Relaxed surfaces of Ta2HfAu (P4/nmm)

Miller indices refer to the conventional cell with roughly a = 3.3 Å, c = 13.5 Å. A slab's termination, or an adsorbate's site, needn't be the most stable one. Unless it was free, the lattice is the bulk crystal's, which may come from another functional.

A (001) slab with CO added as an adsorbate (Au8CHf8OTa16), relaxed in r2SCAN with the first 20 atoms held:
34
Lattice="6.8557 0 0 0 6.8557 0 0 0 26.0767" pbc="T T F"
Au 2.571 2.571 6.234
Au 5.999 2.571 6.234
Au 2.571 5.999 6.234
Au 5.999 5.999 6.234
Hf 0.857 0.857 7.737
Hf 4.285 0.857 7.737
Hf 0.857 4.285 7.737
Hf 4.285 4.285 7.737
Ta 2.571 2.571 9.468
Ta 5.999 2.571 9.468
Ta 2.571 5.999 9.468
Ta 5.999 5.999 9.468
Ta 0.857 0.857 10.981
Ta 4.285 0.857 10.981
Ta 0.857 4.285 10.981
Ta 4.285 4.285 10.981
Ta 2.571 2.571 12.596
Ta 5.999 2.571 12.596
Ta 2.571 5.999 12.596
Ta 5.999 5.999 12.596
Ta 0.891 0.891 14.097
Ta 4.251 0.89 14.097
Ta 0.891 4.251 14.097
Ta 4.252 4.252 14.097
Hf 6 6 15.688
Hf 5.999 2.571 15.814
Hf 2.571 5.999 15.814
Hf 2.572 2.572 16.09
Au 0.725 0.725 17.324
Au 4.418 0.723 17.324
Au 0.724 4.418 17.324
Au 4.419 4.42 17.323
C 2.573 2.572 18.389
O 2.573 2.573 19.546

A (001) slab with CO added as an adsorbate (Au8CHf8OTa16), relaxed in r2SCAN with the first 20 atoms held:
34
Lattice="6.8557 0 0 0 6.8557 0 0 0 26.0767" pbc="T T F"
Au 2.571 2.571 6.234
Au 5.999 2.571 6.234
Au 2.571 5.999 6.234
Au 5.999 5.999 6.234
Hf 0.857 0.857 7.737
Hf 4.285 0.857 7.737
Hf 0.857 4.285 7.737
Hf 4.285 4.285 7.737
Ta 2.571 2.571 9.468
Ta 5.999 2.571 9.468
Ta 2.571 5.999 9.468
Ta 5.999 5.999 9.468
Ta 0.857 0.857 10.981
Ta 4.285 0.857 10.981
Ta 0.857 4.285 10.981
Ta 4.285 4.285 10.981
Ta 2.571 2.571 12.596
Ta 5.999 2.571 12.596
Ta 2.571 5.999 12.596
Ta 5.999 5.999 12.596
Ta 4.285 0.856 14.064
Ta 0.857 4.286 14.064
Ta 4.285 4.285 14.087
Ta 0.857 0.857 14.212
Hf 2.591 2.591 15.828
Hf 5.978 2.591 15.828
Hf 2.593 5.976 15.83
Hf 5.977 5.976 15.83
Au 0.857 0.854 17.309
Au 4.285 0.859 17.305
Au 0.857 4.285 17.306
Au 4.285 4.281 17.352
C 0.857 0.846 19.331
O 0.857 0.847 20.469
